Relaxed crystal structures

Ba2Pd7 (R-3m), relaxed in r2SCAN:
{"group": "R-3m", "cell": {"a": 5.591, "c": 39.998}, "sites": [["Ba", "6c", 0, 0, 0.3527], ["Ba", "6c", 0, 0, 0.449], ["Pd", "3a", 0, 0, 0], ["Pd", "6c", 0, 0, 0.1127], ["Pd", "6c", 0, 0, 0.2211], ["Pd", "9d", 0.5, 0, 0.5], ["Pd", "18h", 0.1661, 0.8339, 0.7242]]}

Ba2Pd (Pnma), relaxed in r2SCAN:
{"group": "Pnma", "cell": {"a": 8.345, "b": 5.148, "c": 10.602}, "sites": [["Ba", "4c", 0.0043, 0.25, 0.157], ["Ba", "4c", 0.3627, 0.25, 0.9143], ["Pd", "4c", 0.2605, 0.25, 0.5838]]}

Ba4Pd (P2/m), relaxed in r2SCAN:
{"group": "P2/m", "cell": {"a": 7.574, "b": 4.748, "c": 7.632, "beta": 95.09}, "sites": [["Ba", "2m", 0.2605, 0, 0.7046], ["Ba", "2n", 0.2229, 0.5, 0.1886], ["Pd", "1a", 0, 0, 0]]}

Ba5Pd3 (C2/m), relaxed in r2SCAN:
{"group": "C2/m", "cell": {"a": 7.629, "b": 18.372, "c": 8.61, "beta": 102.37}, "sites": [["Ba", "4i", 0.2428, 0, 0.464], ["Ba", "8j", 0.1941, 0.3042, 0.7031], ["Ba", "8j", 0.2366, 0.109, 0.8785], ["Pd", "4g", 0, 0.2493, 0], ["Pd", "4h", 0, 0.1516, 0.5], ["Pd", "4i", 0.4593, 0, 0.1912]]}

BaPd2 (Fd-3m), relaxed in r2SCAN:
{"group": "Fd-3m", "origin": 2, "cell": {"a": 8.013}, "sites": [["Ba", "8a", 0.125, 0.125, 0.125], ["Pd", "16d", 0.5, 0.5, 0.5]]}

Ba2Pd3 (Cmce), relaxed in r2SCAN:
{"group": "Cmce", "cell": {"a": 5.621, "b": 10.599, "c": 8.548}, "sites": [["Ba", "8f", 0, 0.1521, 0.4076], ["Pd", "4a", 0, 0, 0], ["Pd", "8e", 0.25, 0.4062, 0.25]]}

Ba5Pd6 (Cmmm), relaxed in r2SCAN:
{"group": "Cmmm", "cell": {"a": 4.632, "b": 31.028, "c": 4.483}, "sites": [["Ba", "2a", 0, 0, 0], ["Ba", "4i", 0, 0.3871, 0], ["Ba", "4j", 0, 0.1971, 0.5], ["Pd", "4i", 0, 0.2758, 0], ["Pd", "4j", 0, 0.087, 0.5], ["Pd", "4j", 0, 0.4579, 0.5]]}

Ba2Pd3 (Cmcm), relaxed in r2SCAN:
{"group": "Cmcm", "cell": {"a": 4.514, "b": 26.918, "c": 4.571}, "sites": [["Ba", "4c", 0, 0.4305, 0.25], ["Ba", "4c", 0, 0.7018, 0.25], ["Pd", "4c", 0, 0.0236, 0.25], ["Pd", "4c", 0, 0.1204, 0.25], ["Pd", "4c", 0, 0.8284, 0.25]]}

Ba6Pd (Pnma), relaxed in r2SCAN:
{"group": "Pnma", "cell": {"a": 15.082, "b": 13.811, "c": 8.021}, "sites": [["Ba", "4c", -0.002, 0.25, 0.2306], ["Ba", "4c", 0.2438, 0.25, 0.5923], ["Ba", "8d", 0.0039, 0.088, 0.744], ["Ba", "8d", 0.2426, 0.0888, 0.0762], ["Pd", "4c", 0.1201, 0.25, 0.9126]]}

Ba5Pd2 (C2/c), relaxed in r2SCAN:
{"group": "C2/c", "cell": {"a": 19.011, "b": 7.575, "c": 8.4, "beta": 96.16}, "sites": [["Ba", "4e", 0, 0.0621, 0.25], ["Ba", "8f", 0.0936, 0.4131, 0.9081], ["Ba", "8f", 0.21, 0.07, 0.324], ["Pd", "8f", 0.1118, 0.2087, 0.5834]]}
